Relaxed structures from a DFT study of these cases:
- W on In's site with added H near the interface of amorphous Al2O3 on bixbyite In2O3(001)
- W on In's site near the interface of amorphous Al2O3 on bixbyite In2O3(001)

They can include metastable forms and reference structures, such as a clean host or a free molecule. Learned potentials proposed many of the starting structures, and made any amorphous part.

A periodic cell (Al44HIn47O138W, charge +1, net moment 1 μB), relaxed in r2SCAN:
231
Lattice="10.1571 0 0 0 10.1571 0 0 0 26.5713" pbc="T T T"
O 6.485 4.029 0.128
O 1.964 4.537 0.26
O 3.873 9.482 0.355
In 2.675 7.772 0.935
In 0.079 4.975 1.048
In 0.213 9.832 1.048
In 7.874 2.699 1.101
In 7.589 7.76 1.123
In 5.287 0.582 1.245
In 2.701 2.796 1.214
In 5.335 5.437 1.236
O 9.312 1.24 2.077
O 1.189 6.44 2.134
O 6.303 9.102 2.143
O 4.194 4.042 2.225
O 3.999 6.8 2.331
O 1.71 9.172 2.424
O 8.74 4.142 2.466
O 6.779 6.345 2.522
O 9.063 8.657 2.462
O 3.657 1.345 2.559
O 6.501 1.744 2.629
O 1.375 3.629 2.672
In 7.821 0.117 3.302
In 2.647 5.248 3.291
In 9.977 2.667 3.645
In 0.473 7.766 3.636
In 4.904 2.686 3.749
In 5.508 7.762 3.657
In 2.655 0.158 3.988
In 7.793 5.236 4.036
O 8.742 1.257 4.841
O 1.348 1.697 4.829
O 6.432 3.688 4.819
O 9.104 6.824 4.815
O 4.003 8.744 4.759
O 3.639 4.143 4.905
O 1.732 6.359 4.869
O 6.792 9.186 4.88
O 9.205 4.032 5.226
O 1.222 9.102 5.241
O 4.125 1.359 5.319
O 6.314 6.452 5.25
In 0.133 0.501 6.209
In 2.658 2.709 6.224
In 7.769 2.702 6.178
In 5.201 4.902 6.224
In 0.168 5.559 6.189
In 2.685 7.773 6.197
In 7.745 7.779 6.21
In 5.24 9.98 6.207
O 1.233 4.019 7.221
O 4.109 6.449 7.202
O 6.49 1.245 7.276
O 9.113 9.16 7.294
O 6.779 4.101 7.537
O 8.728 6.365 7.537
O 3.665 9.207 7.543
O 1.675 1.262 7.59
O 9.032 1.733 7.577
O 1.353 6.798 7.616
O 4.014 3.652 7.662
O 6.479 8.889 7.718
In 2.669 5.218 8.43
W 7.813 0.159 8.532
In 9.997 7.732 8.717
In 0.448 2.625 8.801
In 5.567 2.709 8.765
In 4.849 7.804 8.759
In 2.681 0.178 9.101
In 7.75 5.232 9.065
O 9.229 0.372 9.629
H 7.695 8.911 9.65
O 6.354 6.752 9.799
O 6.756 1.201 9.873
O 4.056 1.739 9.919
O 9.101 3.682 9.86
O 1.243 8.766 9.894
O 1.681 4.142 9.98
O 3.595 6.384 9.956
O 6.371 4.028 10.297
O 9.156 6.52 10.294
O 4.039 9.145 10.318
O 1.401 1.411 10.401
In 7.798 2.713 11.284
In 0.129 4.908 11.295
In 5.213 5.585 11.269
In 2.642 7.807 11.294
In 7.617 7.761 11.276
In 5.137 0.522 11.355
In 2.72 2.738 11.353
In 0.221 10.132 11.373
O 4.152 4.042 12.189
O 6.239 9.13 12.24
O 1.201 6.456 12.332
O 9.184 1.422 12.43
O 9.064 8.812 12.444
O 6.414 1.807 12.593
O 8.746 4.16 12.617
O 6.759 6.351 12.592
O 4.003 6.878 12.674
O 1.688 9.209 12.67
O 1.355 3.688 12.75
O 3.624 1.31 12.856
In 7.653 0.145 13.425
In 2.711 5.293 13.406
In 0.351 7.796 13.75
In 4.924 2.738 13.879
In 10.005 2.772 13.944
In 5.48 7.739 13.952
In 7.857 5.321 14.148
In 2.561 0.079 14.315
O 3.804 4.243 14.813
O 8.895 7.032 14.809
O 6.981 8.957 14.86
O 4.149 9.036 15.016
O 1.059 1.434 15.085
O 6.712 3.564 15.081
O 8.675 1.122 15.204
O 5.81 1.223 15.183
O 6.101 6.137 15.244
O 2.156 6.3 15.248
O 9.328 4.202 15.331
O 1.071 8.926 15.411
Al 7.249 1.995 15.792
Al 7.999 8.091 15.95
Al 4.78 0.137 16.096
Al 10.124 0.191 16.098
O 3.346 1.172 16.254
Al 6.035 4.737 16.266
Al 3.055 4.929 16.292
O 1.588 3.877 16.405
Al 1.915 2.102 16.733
Al 0.046 4.78 16.732
Al 1.668 7.299 16.665
O 9.128 9.075 16.929
O 4.632 4.094 17.119
O 0.094 6.518 17.172
O 7.06 7.596 17.346
O 7.472 4.872 17.39
O 0.631 1.086 17.534
O 7.298 2.063 17.553
O 2.838 6.116 17.645
O 5.587 9.895 17.579
O 1.463 8.509 18.005
O 9.767 3.941 18.323
Al 8.003 3.466 18.423
Al 7.596 6.319 18.399
Al 9.864 8.146 18.363
O 2.452 2.789 18.463
Al 4.176 3.205 18.565
Al 5.858 8.293 18.577
Al 6.514 0.812 18.719
O 4.142 8 18.968
Al 0.759 0.712 19.276
Al 2.597 8.719 19.341
O 5.011 1.812 19.374
Al 1.1 3.594 19.365
Al 3.373 6.231 19.396
O 6.209 6.593 19.392
O 8.906 6.955 19.444
O 6.823 9.403 19.598
O 9.746 9.54 19.61
O 6.929 3.913 19.72
O 4.289 4.571 19.658
O 2.461 0.272 19.757
O 7.72 1.451 20.03
O 0.307 2.197 20.173
O 1.888 4.87 20.283
O 2.103 7.325 20.287
Al 5.945 5.319 20.596
Al 8.239 9.838 20.66
Al 3.938 1.017 20.771
Al 6.496 2.571 20.915
O 4.294 6.277 21.21
Al 8.571 6.788 21.252
Al 3.69 4.249 21.425
O 3.106 2.482 21.512
Al 9.276 2.276 21.571
Al 1.664 6.177 21.636
O 5.545 1.228 21.73
O 7.311 5.684 21.735
O 5.452 3.951 21.79
O 7.905 8.376 21.797
O 3.745 9.506 21.772
O 9.175 0.544 22.016
O 10.056 6.123 22.001
O 7.768 2.956 22.102
Al 3.997 7.731 22.192
O 0.162 3.396 22.512
O 2.516 4.683 22.723
Al 1.841 2.862 22.823
O 1.497 0.98 22.947
O 2.404 7.362 22.855
Al 6.941 4.243 23.079
Al 2.941 0.005 23.201
Al 6.95 8.299 23.337
Al 0.01 0.082 23.396
Al 9.959 4.963 23.4
Al 5.739 1.192 23.475
O 5.225 7.746 23.49
O 0.118 8.578 23.953
O 6.907 10.026 23.977
O 4.117 0.929 24.125
O 6.174 2.735 24.165
O 8.436 4.675 24.168
O 6.125 5.396 24.17
O 7.955 7.38 24.434
Al 1.762 7.714 24.53
O 1.676 3.149 24.608
O 0.855 5.886 24.564
O 2.503 9.359 24.657
O 9.498 1.057 24.782
Al 4.838 6.376 24.883
Al 2.338 4.876 25.134
O 4.122 4.601 25.33
Al 7.496 5.8 25.253
Al 7.929 0.356 25.371
O 3.141 6.825 25.442
Al 9.455 7.775 25.387
Al 0.476 2.253 25.567
Al 5.278 3.279 25.572
Al 3.237 0.478 25.746
O 6.028 6.75 26.29
O 0.88 8.085 26.33
O 8.612 9.149 26.305
O 4.23 2.015 26.437
O 1.6 1.176 26.53
O 6.949 1.17 26.523
O 8.794 6.344 26.54
O 9.598 3.228 26.552

A periodic cell (Al44HIn47O138W, charge +1, net moment 1 μB), relaxed in r2SCAN:
231
Lattice="10.1571 0 0 0 10.1571 0 0 0 26.5713" pbc="T T T"
O 6.516 4.043 0.113
O 1.977 4.539 0.243
O 3.904 9.478 0.336
In 2.695 7.774 0.917
In 0.097 4.981 1.032
In 0.225 9.835 1.044
In 7.896 2.701 1.103
In 7.605 7.771 1.125
In 5.315 0.58 1.236
In 2.726 2.803 1.188
In 5.353 5.448 1.224
O 9.329 1.238 2.092
O 1.214 6.439 2.119
O 4.217 4.048 2.203
O 6.326 9.111 2.153
O 4.016 6.808 2.323
O 1.733 9.172 2.398
O 3.686 1.352 2.518
O 8.776 4.141 2.462
O 6.794 6.353 2.511
O 9.079 8.664 2.469
O 6.538 1.744 2.635
O 1.414 3.629 2.658
In 7.841 0.118 3.337
In 2.673 5.252 3.28
In 10.03 2.663 3.628
In 0.501 7.759 3.615
In 4.93 2.701 3.719
In 5.516 7.765 3.656
In 2.693 0.162 3.945
In 7.811 5.239 4.008
O 1.397 1.697 4.822
O 6.457 3.706 4.794
O 9.13 6.808 4.787
O 4.018 8.758 4.758
O 8.841 1.262 4.879
O 3.672 4.154 4.894
O 1.749 6.343 4.866
O 6.773 9.17 4.897
O 9.242 4.023 5.225
O 6.334 6.443 5.247
O 1.274 9.083 5.203
O 4.139 1.383 5.252
In 7.819 2.726 6.116
In 0.227 0.458 6.185
In 2.696 2.728 6.213
In 5.217 4.907 6.224
In 0.175 5.577 6.188
In 2.71 7.751 6.182
In 7.776 7.769 6.163
In 5.188 10.022 6.223
O 6.892 0.989 6.892
O 1.212 4.021 7.223
O 4.147 6.471 7.208
O 9.152 9.157 7.212
O 6.771 3.952 7.541
O 8.698 6.353 7.53
O 1.7 1.284 7.581
O 1.339 6.816 7.621
O 3.683 9.148 7.553
O 3.947 3.771 7.676
H 4.756 1.264 7.815
O 9.104 1.499 7.881
O 6.586 8.915 7.877
W 7.81 0.18 8.368
In 2.644 5.275 8.447
In 9.958 7.728 8.748
In 0.535 2.714 8.815
In 5.392 2.686 8.781
In 4.848 7.783 8.793
In 7.731 5.186 9.04
In 2.73 0.202 9.089
O 6.965 1.176 9.663
O 6.392 6.767 9.81
O 8.617 9.279 9.783
O 9.089 3.654 9.852
O 1.263 8.784 9.877
O 1.695 4.149 10.021
O 3.603 6.386 9.982
O 4.008 1.733 10.144
O 6.314 3.981 10.266
O 9.151 6.445 10.305
O 4.034 9.139 10.334
O 1.268 1.371 10.365
In 7.769 2.734 11.29
In 0.105 4.897 11.317
In 5.212 5.574 11.286
In 7.678 7.746 11.271
In 2.623 7.804 11.307
In 0.146 10.023 11.319
In 2.631 2.705 11.433
In 4.999 0.456 11.526
O 4.123 4.036 12.213
O 6.262 9.11 12.208
O 9.145 1.373 12.347
O 1.196 6.44 12.346
O 6.375 1.777 12.546
O 9.073 8.765 12.542
O 8.718 4.12 12.638
O 6.766 6.336 12.596
O 4 6.88 12.684
O 1.666 9.203 12.673
O 1.312 3.676 12.789
O 3.565 1.31 12.953
In 7.655 0.117 13.413
In 2.706 5.295 13.416
In 0.364 7.756 13.8
In 4.91 2.757 13.89
In 9.962 2.73 13.95
In 5.481 7.716 13.961
In 7.849 5.313 14.166
In 2.52 0.044 14.356
O 3.79 4.255 14.831
O 8.888 7.006 14.85
O 6.969 8.947 14.861
O 4.146 9.025 15.014
O 1.032 1.423 15.105
O 6.691 3.557 15.081
O 8.656 1.123 15.178
O 5.791 1.217 15.168
O 9.311 4.177 15.341
O 6.088 6.125 15.257
O 2.122 6.303 15.257
O 1.059 8.917 15.445
Al 7.229 1.986 15.787
Al 7.986 8.084 15.958
Al 4.768 0.13 16.094
Al 10.109 0.186 16.116
O 3.326 1.154 16.273
Al 6.022 4.728 16.279
Al 3.039 4.923 16.307
O 1.575 3.872 16.418
Al 1.901 2.095 16.748
Al 0.029 4.77 16.738
Al 1.657 7.289 16.691
O 9.108 9.077 16.938
O 4.62 4.082 17.128
O 0.085 6.507 17.193
O 7.465 4.86 17.392
O 7.051 7.587 17.351
O 0.613 1.083 17.549
O 7.288 2.053 17.545
O 5.586 9.888 17.571
O 2.836 6.114 17.652
O 1.448 8.504 18.022
O 9.756 3.932 18.331
Al 7.994 3.451 18.427
Al 7.587 6.309 18.403
Al 9.848 8.144 18.375
O 2.44 2.784 18.472
Al 4.164 3.196 18.575
Al 5.85 8.288 18.578
Al 6.504 0.805 18.717
O 4.134 8.001 18.968
Al 0.75 0.708 19.29
O 5 1.8 19.37
Al 1.09 3.592 19.374
Al 3.378 6.232 19.403
O 6.195 6.584 19.389
O 8.892 6.953 19.45
Al 2.59 8.717 19.352
O 6.811 9.399 19.601
O 9.735 9.536 19.619
O 6.917 3.908 19.716
O 4.28 4.565 19.664
O 2.451 0.269 19.765
O 7.711 1.449 20.017
O 0.302 2.195 20.185
O 1.879 4.863 20.295
O 2.103 7.318 20.291
Al 5.942 5.314 20.598
Al 8.227 9.839 20.663
Al 3.939 1.012 20.773
Al 6.499 2.568 20.916
O 4.296 6.275 21.211
Al 8.57 6.788 21.257
Al 3.692 4.245 21.43
O 3.11 2.479 21.513
Al 9.286 2.277 21.586
Al 1.663 6.174 21.641
O 5.551 1.224 21.727
O 7.311 5.68 21.731
O 5.454 3.946 21.791
O 7.902 8.376 21.798
O 3.748 9.501 21.766
O 9.167 0.544 22.018
O 10.055 6.122 22.003
O 7.774 2.959 22.094
Al 4.001 7.729 22.193
O 0.169 3.396 22.523
O 2.525 4.681 22.733
Al 1.849 2.856 22.825
O 1.498 0.973 22.935
O 2.406 7.361 22.854
Al 6.946 4.242 23.078
Al 2.942 0 23.196
Al 6.954 8.298 23.342
Al 0.013 0.077 23.391
Al 9.96 4.963 23.404
Al 5.744 1.19 23.473
O 5.229 7.747 23.488
O 0.121 8.574 23.945
O 6.913 10.026 23.979
O 4.121 0.926 24.112
O 6.186 2.733 24.157
O 8.439 4.671 24.169
O 6.132 5.397 24.164
O 7.961 7.375 24.431
Al 1.765 7.713 24.529
O 1.696 3.137 24.606
O 0.862 5.88 24.56
O 2.508 9.358 24.654
O 9.509 1.056 24.777
Al 4.847 6.378 24.878
Al 2.353 4.872 25.117
O 4.137 4.602 25.328
Al 7.499 5.794 25.259
Al 7.941 0.359 25.367
O 3.15 6.824 25.43
Al 9.461 7.773 25.383
Al 0.492 2.247 25.563
Al 5.3 3.285 25.567
Al 3.255 0.477 25.739
O 6.037 6.758 26.279
O 0.888 8.079 26.319
O 8.624 9.152 26.301
O 4.255 2.014 26.42
O 1.618 1.171 26.523
O 6.968 1.179 26.52
O 9.617 3.222 26.549
O 8.803 6.346 26.538

A periodic cell (Al44HIn47O138W, charge +4), relaxed in r2SCAN:
231
Lattice="10.1571 0 0 0 10.1571 0 0 0 26.5713" pbc="T T T"
O 1.597 1.065 0
O 9.62 3.154 0.017
O 6.584 3.99 0.147
O 1.99 4.564 0.213
O 3.893 9.407 0.344
In 2.672 7.706 0.869
In 0.098 4.958 0.962
In 7.901 2.659 1.135
In 2.722 2.797 1.136
In 5.289 5.377 1.124
In 7.588 7.715 1.119
In 0.221 9.784 1.053
In 5.292 0.528 1.248
O 9.329 1.195 2.146
O 1.183 6.392 2.121
O 4.206 4.009 2.217
O 6.318 9.07 2.185
O 3.987 6.761 2.288
O 1.722 9.117 2.419
O 3.677 1.319 2.536
O 8.794 4.117 2.481
O 6.747 6.29 2.495
O 9.058 8.62 2.491
O 6.523 1.701 2.67
O 1.427 3.575 2.652
In 2.654 5.217 3.238
In 7.836 0.09 3.317
In 10.011 2.663 3.618
In 0.505 7.723 3.596
In 5.478 7.699 3.596
In 4.908 2.675 3.707
In 2.667 0.134 3.919
In 7.798 5.209 3.977
O 1.364 1.678 4.814
O 6.425 3.693 4.808
O 9.136 6.774 4.786
O 4.028 8.726 4.752
O 8.757 1.244 4.934
O 3.651 4.153 4.903
O 1.768 6.33 4.869
O 6.802 9.196 4.951
O 6.326 6.454 5.239
O 1.273 9.06 5.235
O 4.109 1.369 5.302
O 9.214 4 5.268
In 0.203 0.455 6.138
In 7.751 2.704 6.126
In 7.797 7.747 6.115
In 5.211 9.991 6.134
In 2.666 2.727 6.171
In 5.207 4.911 6.186
In 0.195 5.559 6.155
In 2.728 7.745 6.173
O 6.438 1.272 7.241
O 1.248 4.032 7.222
O 4.17 6.472 7.244
O 9.108 9.213 7.224
O 6.813 4.069 7.538
O 8.727 6.415 7.532
O 1.635 1.276 7.58
O 1.375 6.809 7.618
O 3.765 9.216 7.576
O 4.011 3.672 7.659
O 8.974 1.544 7.795
O 6.614 8.972 7.879
W 7.796 0.189 8.389
In 2.706 5.259 8.423
In 5.55 2.752 8.749
In 9.997 7.755 8.698
In 0.526 2.725 8.786
In 4.865 7.813 8.831
In 7.757 5.245 9.037
In 2.672 0.182 9.076
O 7.017 1.222 9.752
O 9.113 3.676 9.842
O 8.64 9.43 9.774
O 4.073 1.757 9.932
O 6.434 6.825 9.861
O 1.245 8.81 9.853
O 1.719 4.168 9.976
O 3.627 6.411 9.99
O 6.357 4.052 10.295
O 9.204 6.465 10.265
O 1.305 1.406 10.361
O 4.024 9.18 10.381
H 7.074 9.895 10.967
In 7.78 2.784 11.316
In 0.144 4.91 11.298
In 5.21 5.622 11.322
In 2.615 7.814 11.32
In 2.665 2.782 11.357
In 7.811 7.593 11.392
In 0.204 10.06 11.371
In 4.91 0.578 11.498
O 6.604 9.403 11.672
O 4.12 4.076 12.228
O 9.163 1.423 12.349
O 1.194 6.47 12.295
O 6.349 1.796 12.54
O 9.12 8.768 12.546
O 8.715 4.205 12.633
O 1.735 9.249 12.626
O 6.703 6.403 12.692
O 3.991 6.901 12.723
O 1.326 3.719 12.75
O 3.528 1.398 12.902
In 7.719 0.166 13.416
In 2.635 5.341 13.486
In 4.903 2.823 13.89
In 9.963 2.83 13.947
In 0.431 7.75 13.89
In 7.847 5.343 14.233
In 5.283 7.598 14.22
In 2.422 0.176 14.354
O 6.897 8.9 14.68
O 3.786 4.34 14.869
O 8.862 7.041 14.864
O 4.058 9.106 15.025
O 5.74 1.258 15.127
O 6.692 3.571 15.071
O 1.916 6.609 15.094
O 8.596 1.15 15.161
O 0.994 1.641 15.157
O 0.841 9.259 15.23
O 9.314 4.218 15.373
O 6.045 6.064 15.359
Al 7.181 1.994 15.79
Al 7.948 8.157 15.896
Al 4.692 0.226 16.083
Al 10.019 0.301 16.114
O 3.266 1.24 16.27
Al 6.074 4.656 16.368
O 1.591 3.963 16.462
Al 3.191 4.716 16.475
Al 1.83 2.152 16.798
Al 10.149 4.753 16.825
Al 1.732 7.121 16.789
O 9.048 9.121 16.912
O 4.685 3.928 17.195
O 0.129 6.47 17.268
O 7.009 7.611 17.278
O 7.529 4.84 17.416
O 7.285 2.091 17.531
O 3.067 6.125 17.547
O 5.648 9.976 17.465
O 0.551 1.129 17.58
O 1.44 8.517 17.872
Al 9.813 8.161 18.307
O 9.782 3.923 18.426
Al 7.479 6.322 18.366
Al 5.863 8.415 18.439
O 2.409 2.843 18.515
Al 8.022 3.412 18.513
Al 6.508 0.847 18.7
Al 4.15 3.156 18.7
O 4.166 8.186 18.837
O 5.937 6.468 19.18
Al 2.564 8.744 19.217
Al 0.716 0.719 19.323
Al 3.834 6.407 19.327
O 4.97 1.732 19.38
O 8.76 6.997 19.398
Al 1.099 3.585 19.538
O 6.824 9.41 19.536
O 9.738 9.508 19.606
O 2.413 0.251 19.742
O 6.848 3.891 19.705
O 4.2 4.568 19.73
O 7.702 1.472 19.97
O 2.194 7.228 20.034
O 0.288 2.173 20.259
Al 5.912 5.277 20.609
Al 8.215 9.866 20.649
O 1.837 4.718 20.671
Al 3.949 0.964 20.799
Al 6.524 2.558 20.948
O 4.417 6.39 21.164
Al 8.508 6.838 21.223
Al 1.555 6.338 21.412
O 3.106 2.405 21.527
Al 3.641 4.19 21.534
O 5.587 1.198 21.739
Al 9.368 2.29 21.717
O 7.276 5.716 21.664
O 5.457 3.927 21.802
O 7.851 8.413 21.78
O 3.741 9.487 21.766
O 10.009 6.183 21.927
O 9.152 0.541 22.03
O 7.824 2.992 22.08
Al 4.027 7.733 22.218
O 0.266 3.404 22.626
O 2.374 7.298 22.711
O 1.476 0.931 22.963
Al 1.942 2.79 22.973
Al 6.93 4.221 23.09
O 2.872 4.43 23.125
Al 2.928 10.135 23.195
Al 6.942 8.311 23.349
Al 10.15 0.032 23.401
Al 9.966 5.001 23.36
Al 5.725 1.17 23.492
O 5.225 7.756 23.525
O 0.13 8.525 23.929
O 6.894 10.017 24.006
O 4.093 0.91 24.118
O 8.439 4.695 24.121
O 6.189 2.713 24.168
O 6.117 5.384 24.157
O 7.965 7.38 24.416
Al 1.761 7.619 24.446
O 0.902 5.846 24.492
O 2.534 9.262 24.619
O 1.742 2.99 24.745
O 9.489 1 24.792
Al 4.879 6.391 24.891
Al 2.458 4.785 25.038
Al 7.511 5.796 25.23
O 3.161 6.76 25.328
Al 7.921 0.323 25.395
Al 9.465 7.759 25.383
Al 0.475 2.155 25.608
Al 5.358 3.215 25.633
O 4.253 4.606 25.621
Al 3.237 0.4 25.74
O 6.077 6.76 26.28
O 0.888 8.037 26.317
O 8.621 9.119 26.327
O 4.259 1.943 26.441
O 8.813 6.319 26.515
O 6.953 1.141 26.556

A periodic cell (Al44HIn47O138W, charge +4), relaxed in r2SCAN:
231
Lattice="10.1571 0 0 0 10.1571 0 0 0 26.5713" pbc="T T T"
O 1.593 1.062 0
O 9.62 3.149 0.021
O 6.58 3.986 0.148
O 1.988 4.574 0.215
O 3.885 9.406 0.351
In 2.663 7.705 0.865
In 0.091 4.962 0.955
In 7.896 2.659 1.134
In 2.718 2.802 1.129
In 5.276 5.374 1.113
In 7.574 7.721 1.11
In 0.211 9.784 1.05
In 5.284 0.532 1.251
O 1.164 6.394 2.13
O 9.321 1.196 2.151
O 4.197 4.013 2.217
O 6.308 9.074 2.192
O 3.973 6.759 2.282
O 1.705 9.12 2.428
O 3.667 1.324 2.537
O 8.786 4.125 2.477
O 6.732 6.298 2.486
O 9.043 8.622 2.49
O 1.424 3.575 2.648
O 6.515 1.704 2.678
In 2.639 5.222 3.236
In 7.828 0.093 3.322
In 10.005 2.67 3.609
In 0.485 7.732 3.601
In 5.458 7.698 3.584
In 4.898 2.682 3.705
In 2.639 0.149 3.914
In 7.795 5.239 3.964
O 3.994 8.724 4.73
O 1.348 1.688 4.818
O 6.414 3.725 4.794
O 9.112 6.811 4.813
O 8.747 1.255 4.944
O 3.636 4.16 4.901
O 1.752 6.344 4.871
O 6.797 9.204 4.966
O 9.219 4.037 5.242
O 6.305 6.47 5.237
O 4.09 1.377 5.299
O 1.232 9.071 5.257
In 7.759 2.766 6.097
In 5.164 9.969 6.102
In 0.192 0.479 6.163
In 2.65 2.74 6.173
In 5.187 4.927 6.181
In 0.184 5.583 6.164
In 2.702 7.757 6.183
In 7.757 7.753 6.153
O 6.439 1.272 7.154
O 1.234 4.046 7.222
O 4.151 6.483 7.242
O 9.093 9.271 7.384
O 6.797 4.075 7.541
O 8.707 6.435 7.547
O 1.629 1.29 7.589
O 1.35 6.821 7.632
O 3.742 9.222 7.56
O 8.958 1.616 7.742
O 3.994 3.689 7.653
O 6.585 8.994 7.862
W 7.706 0.306 8.282
In 2.687 5.27 8.433
In 9.981 7.74 8.747
In 0.535 2.739 8.803
In 5.512 2.824 8.791
In 4.86 7.817 8.837
In 2.671 0.185 9.086
In 7.746 5.261 9.061
O 6.979 1.328 9.657
O 9.117 3.691 9.842
O 4.097 1.733 9.93
O 6.418 6.826 9.871
O 1.21 8.823 9.869
O 8.488 9.571 9.888
O 1.733 4.155 9.986
O 3.615 6.41 9.988
O 6.366 4.077 10.312
O 9.174 6.479 10.3
O 1.314 1.403 10.361
O 4.015 9.167 10.354
H 7.755 9.702 10.616
In 7.804 2.793 11.326
In 0.16 4.907 11.312
In 5.194 5.62 11.331
In 2.627 7.814 11.331
In 5.054 0.518 11.443
In 2.693 2.735 11.376
In 0.236 10.067 11.417
In 7.758 7.571 11.482
O 6.685 9.399 11.688
O 4.119 4.063 12.221
O 9.185 1.422 12.348
O 1.216 6.457 12.296
O 6.38 1.837 12.533
O 8.743 4.205 12.643
O 9.168 8.734 12.552
O 1.764 9.238 12.637
O 6.686 6.329 12.729
O 3.998 6.894 12.727
O 1.343 3.692 12.751
O 3.596 1.343 12.866
In 7.701 0.134 13.376
In 2.652 5.316 13.481
In 4.922 2.793 13.874
In 9.978 2.803 13.95
In 0.449 7.729 13.9
In 5.306 7.589 14.222
In 2.466 0.161 14.349
In 7.86 5.31 14.26
O 6.916 8.88 14.697
O 3.805 4.31 14.862
O 8.877 7.016 14.869
O 4.073 9.077 15.049
O 8.619 1.122 15.141
O 5.765 1.231 15.116
O 1.024 1.615 15.148
O 6.707 3.549 15.079
O 1.933 6.569 15.099
O 0.891 9.227 15.245
O 9.333 4.186 15.386
O 6.048 6.051 15.38
Al 7.207 1.967 15.781
Al 7.967 8.139 15.9
Al 4.717 0.208 16.084
Al 10.046 0.277 16.101
O 3.295 1.23 16.271
Al 6.081 4.634 16.371
O 1.612 3.944 16.466
Al 3.205 4.713 16.461
Al 1.852 2.134 16.794
Al 0.016 4.737 16.828
Al 1.748 7.118 16.784
O 9.074 9.102 16.907
O 4.689 3.916 17.196
O 0.148 6.457 17.27
O 7.031 7.603 17.288
O 7.538 4.825 17.417
O 7.305 2.072 17.527
O 3.082 6.117 17.546
O 5.664 9.965 17.472
O 0.568 1.113 17.572
O 1.454 8.505 17.88
Al 9.829 8.146 18.307
O 9.796 3.911 18.429
Al 7.49 6.306 18.367
Al 5.878 8.405 18.442
O 2.418 2.82 18.523
Al 8.034 3.401 18.507
Al 6.523 0.836 18.701
Al 4.156 3.143 18.697
O 4.182 8.175 18.845
O 5.949 6.454 19.183
Al 2.579 8.733 19.22
Al 0.728 0.707 19.315
Al 3.847 6.394 19.322
O 4.984 1.725 19.384
O 8.773 6.981 19.401
Al 1.109 3.569 19.538
O 6.836 9.399 19.541
O 9.75 9.495 19.606
O 2.426 0.24 19.744
O 6.863 3.878 19.706
O 4.209 4.554 19.73
O 7.714 1.46 19.975
O 2.207 7.216 20.037
O 0.298 2.157 20.259
Al 5.92 5.263 20.607
Al 8.228 9.854 20.648
O 1.844 4.703 20.674
Al 3.955 0.956 20.797
Al 6.53 2.544 20.946
O 4.424 6.374 21.167
Al 8.514 6.825 21.221
Al 1.56 6.325 21.408
O 3.112 2.395 21.534
Al 3.647 4.182 21.533
O 5.59 1.187 21.741
Al 9.37 2.279 21.71
O 7.281 5.704 21.669
O 5.463 3.915 21.803
O 7.86 8.402 21.781
O 3.746 9.478 21.77
O 10.015 6.172 21.927
O 9.158 0.53 22.032
O 7.828 2.979 22.084
Al 4.03 7.722 22.211
O 0.267 3.393 22.627
O 2.377 7.288 22.709
O 1.48 0.926 22.973
Al 1.945 2.783 22.974
Al 6.934 4.215 23.085
O 2.877 4.423 23.128
Al 2.933 10.127 23.196
Al 6.945 8.305 23.345
Al 10.153 0.026 23.403
Al 9.968 4.992 23.358
Al 5.726 1.163 23.491
O 5.228 7.747 23.522
O 0.132 8.519 23.931
O 6.893 10.009 24.008
O 4.095 0.902 24.123
O 8.442 4.689 24.122
O 6.192 2.704 24.172
O 6.116 5.372 24.16
O 7.964 7.374 24.416
Al 1.762 7.612 24.438
O 0.9 5.842 24.493
O 2.535 9.254 24.62
O 1.741 2.99 24.749
O 9.487 0.994 24.795
Al 4.879 6.391 24.883
Al 2.457 4.784 25.036
Al 7.511 5.79 25.227
O 3.16 6.755 25.325
Al 7.917 0.321 25.394
Al 9.464 7.754 25.381
Al 0.472 2.152 25.606
Al 5.357 3.212 25.629
O 4.25 4.602 25.626
Al 3.233 0.395 25.74
O 6.072 6.76 26.277
O 0.882 8.036 26.324
O 8.617 9.115 26.325
O 4.257 1.942 26.442
O 8.807 6.317 26.516
O 6.954 1.133 26.564
